Relaxed point defects in Mg2GeTe4 (Pnma)

Each is one defect in a periodic cell, named by the atoms that it adds and removes. Nearby atoms may have rearranged, and its site needn't be the most stable one. Unless it was free, the lattice is the bulk crystal's, which may come from another functional.

One interstitial Ag atom (AgGe8Mg16Te32), relaxed in r2SCAN+rVV10 with the lattice free:
57
Lattice="-0.019 8.4508 6.8924 -0.019 -8.4508 6.8924 14.6008 0 20.6366" pbc="T T T"
Te 1.075 2.11 5.147
Te 1.325 -2.122 5.361
Mg -0.019 -0.007 6.843
Mg -0.019 4.226 6.843
Mg -0.011 -4.219 6.889
Te 2.464 -4.124 8.528
Te 2.444 -0.06 8.534
Te 2.444 4.279 8.534
Ge 1.254 -2.104 9.674
Ge 1.254 6.323 9.674
Mg 3.352 -6.341 10.284
Mg 3.297 2.11 10.337
Mg 7.134 -0.117 10.431
Te 4.805 -4.296 11.928
Te 4.74 0.076 11.993
Te 4.74 4.144 11.993
Te 1.06 2.11 12.092
Te 1.306 -2.11 12.254
Ge 5.95 2.11 13.124
Mg 3.842 -2.171 13.746
Mg 3.842 6.39 13.746
Mg -0.03 -0.012 13.781
Ge 8.551 -2.095 14.352
Te 2.445 -0.108 15.421
Te 6.188 -2.126 15.46
Te 9.76 -0.085 15.522
Te 6.188 6.345 15.46
Te 5.848 -6.341 15.642
Te 5.909 2.11 15.7
Mg 7.276 -0.001 17.172
Mg 7.276 4.22 17.172
Mg 7.115 -4.115 17.323
Te 8.645 -2.112 18.656
Te 8.645 6.331 18.656
Te 4.786 0.064 18.821
Te 12.168 0.09 18.924
Te 8.369 2.11 18.884
Te 8.357 -6.341 18.995
Ge 5.974 2.11 19.937
Mg 10.757 2.11 20.528
Mg 10.738 -6.341 20.67
Ge 8.532 -2.136 21.244
Te 13.251 2.11 22.115
Te 13.507 -2.13 22.317
Te 9.934 -0.165 22.291
Te 9.934 4.384 22.291
Te 9.741 -4.146 22.415
Ag 8.562 2.11 23.028
Mg 11.228 -2.158 24.104
Mg 11.228 6.377 24.104
Ge 13.352 -6.341 24.665
Ge 13.302 2.11 24.694
Te 12.149 -4.322 25.817
Te 12.094 0.083 25.836
Te 12.094 4.136 25.836
Te 13.265 2.11 28.986
Te 13.488 -2.102 29.209
